Relaxed structures from a DFT study of these cases:
- bulk wurtzite AlN; stress-free
- bulk cubic perovskite SrVO3; stress-free
- a shorted capacitor of wurtzite AlN (0001) between SrO-ended SrVO3(001) electrodes; 8 cation planes thick, cubic perovskite SrVO3 strained to fit the film, single domain

They can include metastable forms, forms that only their symmetry keeps from distorting, and reference structures, such as a clean host or a free molecule. Many lattices were held, and may come from another functional. Learned potentials proposed many of the starting structures, and made any amorphous part.

A periodic stack of film and electrode (72 Al, 72 N, 50 O, 20 Sr and 15 V atoms), relaxed in r2SCAN+rVV10 with its third lattice vector free:
229
Lattice="0 5.3705 0 -13.953 2.6853 0 -6.2612 1.3779 34.1941" pbc="T T T"
Al -0.049 0.021 0.031
Al -4.678 2.658 -0.001
Al -9.292 5.38 0.03
Al -7.771 2.729 0.076
Al -1.575 2.727 0.07
Al -6.282 5.326 0.061
Al -3.062 5.322 0.054
N -10.867 2.667 1.93
N -4.675 2.651 1.949
N -12.435 5.351 1.934
N -7.764 2.693 2
N -1.582 2.692 1.998
N -9.316 5.364 1.972
N -6.214 5.35 1.983
N -3.129 5.351 1.978
N -13.979 8.053 1.972
Al -12.413 3.567 2.437
Al -10.885 6.251 2.428
Al -1.572 0.891 2.468
Al -9.336 3.572 2.461
Al -6.21 3.563 2.494
Al -3.136 3.563 2.489
Al -4.67 6.247 2.497
Al -13.965 6.26 2.461
Al -7.772 6.261 2.469
N -1.576 0.886 4.418
N -12.423 3.57 4.395
N -9.326 3.568 4.409
N -6.213 3.568 4.431
N -3.131 3.57 4.425
N -13.975 6.258 4.414
N -10.878 6.255 4.388
N -7.768 6.254 4.418
N -4.67 6.256 4.429
Al -10.878 2.671 4.903
Al -7.777 2.676 4.915
Al -4.669 2.672 4.945
Al -1.571 2.677 4.916
Al -12.421 5.358 4.902
Al -9.332 5.362 4.9
Al -6.222 5.36 4.931
Al -3.119 5.359 4.932
Al -13.97 8.05 4.91
N -10.876 2.672 6.847
N -12.423 5.359 6.847
N -9.328 5.36 6.847
N -7.772 2.677 6.865
N -4.666 2.671 6.882
N -1.576 2.675 6.868
N -6.216 5.36 6.874
N -3.122 5.357 6.876
N -13.975 8.049 6.863
Al -1.572 0.885 7.372
Al -12.419 3.573 7.359
Al -9.332 3.572 7.355
Al -6.22 3.567 7.37
Al -3.119 3.57 7.385
Al -13.97 6.254 7.355
Al -10.876 6.256 7.357
Al -7.779 6.25 7.355
Al -4.667 6.253 7.385
N -15.532 3.569 9.324
N -12.419 3.574 9.301
N -9.334 3.571 9.3
N -6.213 3.565 9.313
N -3.122 3.574 9.346
N -13.972 6.25 9.294
N -7.779 6.245 9.291
N -10.878 6.258 9.299
N -4.664 6.256 9.339
Al -10.878 2.67 9.82
Al -7.78 2.669 9.779
Al -4.671 2.674 9.838
Al -15.512 5.362 9.82
Al -12.422 5.362 9.815
Al -9.334 5.361 9.808
Al -6.229 5.36 9.803
Al -3.118 5.362 9.849
Al -13.967 8.04 9.794
N -7.777 2.668 11.69
N -6.231 5.362 11.731
N -13.967 8.04 11.705
N -10.882 2.663 11.78
N -4.671 2.67 11.826
N -15.508 5.366 11.762
N -12.425 5.363 11.759
N -9.335 5.362 11.752
N -3.12 5.359 11.851
Al -9.306 3.56 12.235
Al -6.267 3.577 12.237
Al -7.78 6.269 12.24
Al -3.094 3.545 12.285
Al -15.47 3.576 12.261
Al -12.447 3.569 12.262
Al -10.882 6.242 12.292
Al -4.708 6.235 12.282
Al -13.961 6.281 12.279
N -9.282 3.554 14.138
N -6.29 3.581 14.142
N -7.771 6.274 14.146
N -15.441 3.574 14.172
N -12.47 3.574 14.172
N -13.967 6.303 14.203
N -3.088 3.533 14.301
N -10.883 6.237 14.303
N -4.721 6.225 14.292
Al -4.763 2.708 14.59
Al -10.875 2.756 14.619
Al -3.047 5.403 14.563
Al -12.498 5.328 14.741
Al -9.254 5.32 14.668
Al -7.777 2.648 14.812
Al -15.407 5.315 14.754
Al -6.342 5.31 14.766
Al -13.95 8.047 14.905
N -10.865 2.719 16.485
N -4.687 2.689 16.521
Al -3.113 3.573 16.481
N -3.105 5.375 16.477
Al -10.853 6.285 16.494
Al -4.685 6.25 16.533
N -9.292 5.358 16.569
N -7.711 2.656 16.716
N -6.251 5.347 16.725
N -15.499 5.368 16.694
N -12.438 5.386 16.672
N -13.982 8.1 16.864
Al -9.346 3.562 17.203
Al -12.283 3.594 17.337
Al -6.137 3.543 17.387
Al -15.667 3.58 17.371
Al -7.857 6.245 17.427
Al -13.953 6.261 17.457
O -16.24 3.54 19.026
O -11.779 3.591 18.998
O -5.747 3.469 19.094
O -13.965 6.126 19.206
O -7.967 6.148 19.173
Sr -11.226 6.034 19.821
Sr -16.554 6.06 19.859
Sr -5.556 6.071 19.875
Sr -13.937 3.391 20.005
Sr -8.16 3.393 19.996
O -9.726 2.051 21.363
O -4.089 2.058 21.392
O -9.715 4.746 21.399
O -4.086 4.745 21.408
O -12.485 7.419 21.539
O -6.863 2.053 21.587
V -11.105 3.398 21.632
O -12.49 4.748 21.563
O -15.294 4.753 21.597
O -6.868 4.757 21.579
V -8.303 6.09 21.601
O -15.305 7.42 21.575
V -16.671 3.403 21.685
V -5.475 3.402 21.659
V -13.887 6.088 21.686
O -11.026 3.388 23.417
O -8.372 6.099 23.42
O -16.743 3.403 23.478
O -5.388 3.402 23.46
O -13.886 6.102 23.491
Sr -13.871 3.408 23.623
Sr -8.305 3.407 23.594
Sr -16.653 6.093 23.614
Sr -11.081 6.087 23.579
Sr -5.527 6.091 23.591
O -9.689 2.065 25.35
O -6.897 2.065 25.316
O -12.473 4.738 25.319
O -9.69 4.745 25.343
O -6.899 4.753 25.295
O -12.475 7.437 25.343
V -16.685 3.409 25.437
V -11.074 3.405 25.445
V -5.502 3.408 25.413
O -15.279 4.749 25.371
O -18.065 4.753 25.426
V -13.869 6.095 25.414
V -8.302 6.091 25.41
O -18.065 7.437 25.418
O -15.277 7.436 25.387
O -11.094 3.419 27.19
O -8.287 6.075 27.204
O -16.66 3.411 27.302
O -5.588 3.427 27.282
O -13.835 6.073 27.268
Sr -13.785 3.407 27.382
Sr -8.291 3.418 27.414
Sr -16.591 6.093 27.364
Sr -11.032 6.073 27.432
Sr -5.512 6.098 27.378
O -9.657 2.043 29.127
O -18.066 4.785 29.132
O -6.935 2.046 29.173
O -15.221 4.733 29.165
O -9.669 4.735 29.227
O -6.943 4.795 29.199
O -18.059 7.414 29.158
O -12.448 7.414 29.178
O -15.23 7.458 29.16
V -16.504 3.407 29.266
O -12.448 4.746 29.256
V -19.295 6.1 29.276
V -13.763 6.092 29.339
V -8.205 6.118 29.387
V -10.997 3.366 29.516
O -16.692 3.455 30.971
O -19.482 6.097 30.977
O -13.925 6.129 31.023
N -11.016 3.301 31.144
O -8.308 6.157 31.068
Sr -13.858 3.44 31.396
Sr -8.128 3.452 31.381
Sr -16.675 6.042 31.52
Sr -10.961 5.957 31.519
Sr -19.258 8.749 31.479
N -18.68 4.898 33.617
N -12.457 4.948 33.643
N -9.421 4.939 33.646
N -17.137 7.572 33.64
N -7.869 2.322 33.733
N -15.562 4.965 33.653
N -6.309 4.978 33.665
N -13.997 7.693 33.739
O -10.934 7.561 33.852
Al -17.115 4.011 34.14
Al -18.713 6.702 34.146
